Relaxed structures: In0.9375Ga0.0625As/AlAs0.5Sb0.5 on AlAs0.375Sb0.625(001)

Each layer is strained to the substrate's lattice, and an alloy is one quasirandom cell.

Bulk AlAs0.5Sb0.5, strained in its (001) plane (AlAs0.5Sb0.5), relaxed in r2SCAN+rVV10:
{"group": "C2", "cell": {"a": 11.954, "b": 11.954, "c": 11.682, "beta": 90.0}, "sites": [["Al", "2a", 0, 0.2483, 0], ["Al", "2a", 0, 0.7645, 0], ["Al", "2b", 0, 0.2365, 0.5], ["Al", "2b", 0, 0.7499, 0.5], ["Al", "4c", 0.0055, 0.0069, 0.76], ["Al", "4c", 0.0077, 0.4919, 0.7605], ["Al", "4c", 0.236, 0.2499, 0.751], ["Al", "4c", 0.2419, 0.0072, 0.5102], ["Al", "4c", 0.2432, 0.994, 0.0081], ["Al", "4c", 0.2492, 0.2504, 0.2306], ["As", "4c", 0.1195, 0.1253, 0.6308], ["As", "4c", 0.1213, 0.1248, 0.1197], ["As", "4c", 0.1251, 0.8798, 0.8798], ["As", "4c", 0.1256, 0.3701, 0.8815], ["Sb", "4c", 0.1251, 0.3712, 0.3706], ["Sb", "4c", 0.1256, 0.8789, 0.3699], ["Sb", "4c", 0.1281, 0.6252, 0.1205], ["Sb", "4c", 0.13, 0.6247, 0.6301]]}

A superlattice of the two layers (24 Al, 38 As, 1 Ga, 23 In and 10 Sb atoms), relaxed in r2SCAN:
96
Lattice="8.4527 0 0 0 8.4527 0 0 0 35.9687" pbc="T T T"
In 0.006 4.214 0.644
In 8.432 0.016 0.681
In 4.219 4.141 0.711
In 4.246 0.076 0.751
As 6.357 4.205 2.233
As 2.094 0.029 2.258
As 6.359 0.021 2.285
As 2.094 4.195 2.254
In 6.361 2.128 3.84
In 2.113 6.338 3.783
In 6.34 6.326 3.789
In 2.09 2.112 3.869
As 0 6.335 5.348
As 4.227 6.335 5.345
As 4.245 2.116 5.398
As 8.433 2.116 5.439
In 4.25 4.25 6.94
In 4.252 8.429 6.935
In 8.428 8.418 6.95
In 8.43 4.26 6.955
As 2.117 4.229 8.462
As 2.117 8.449 8.461
As 6.336 4.327 8.559
As 6.336 8.351 8.557
In 2.114 2.115 10.008
In 6.339 2.113 10.016
In 2.115 6.338 10.012
Ga 6.338 6.339 10.015
As 4.323 6.335 11.466
As 8.356 6.336 11.469
As 0.004 2.117 11.564
As 4.223 2.117 11.565
In 4.249 4.255 13.086
In 8.43 4.252 13.091
In 4.235 8.423 13.07
In 8.446 8.428 13.075
As 2.116 4.255 14.633
As 2.117 8.423 14.634
As 6.337 8.442 14.627
As 6.336 4.237 14.676
In 2.127 2.115 16.173
In 6.324 2.088 16.184
In 2.113 6.337 16.239
In 6.342 6.366 16.216
As 8.446 2.095 17.736
As 4.232 2.099 17.785
As 4.242 6.356 17.807
As 8.44 6.354 17.805
Al 8.447 0.028 19.12
Al 4.32 4.224 19.092
Al 8.368 4.196 19.057
Al 4.231 0.005 19.153
As 2.095 0.023 20.495
As 6.355 0.017 20.489
As 6.36 4.205 20.505
Sb 2.101 4.214 20.551
Al 6.421 6.348 21.821
Al 6.35 2.098 21.889
Al 2.011 6.473 21.942
Al 2.108 1.991 22.004
As 4.266 2.061 23.302
As 8.417 2.076 23.306
As 8.404 6.383 23.314
Sb 4.255 6.37 23.364
Al 8.44 4.223 24.613
Al 8.346 0.012 24.726
Al 4.231 4.082 24.731
Al 4.349 0.124 24.847
As 6.388 0.053 26.248
Sb 2.083 0.04 26.257
Sb 2.07 4.178 26.253
Sb 6.375 4.195 26.263
Al 6.348 6.473 27.659
Al 6.454 2 27.782
Al 2.115 6.337 27.781
Al 1.979 2.106 27.905
Sb 4.259 2.078 29.301
As 8.399 2.066 29.317
Sb 4.275 6.382 29.307
Sb 8.413 6.369 29.306
Al 8.326 4.106 30.719
Al 8.44 0.105 30.837
Al 4.372 4.224 30.831
Al 4.231 0.011 30.948
As 2.072 0.046 32.245
Sb 2.084 4.201 32.197
As 6.376 0.032 32.26
As 6.39 4.189 32.266
Al 6.462 6.346 33.57
Al 1.978 6.443 33.623
Al 2.112 2.031 33.734
Al 6.349 2.101 33.677
As 4.243 2.089 35.033
As 8.443 2.096 35.037
Sb 4.232 6.354 35.009
As 8.434 6.36 35.053
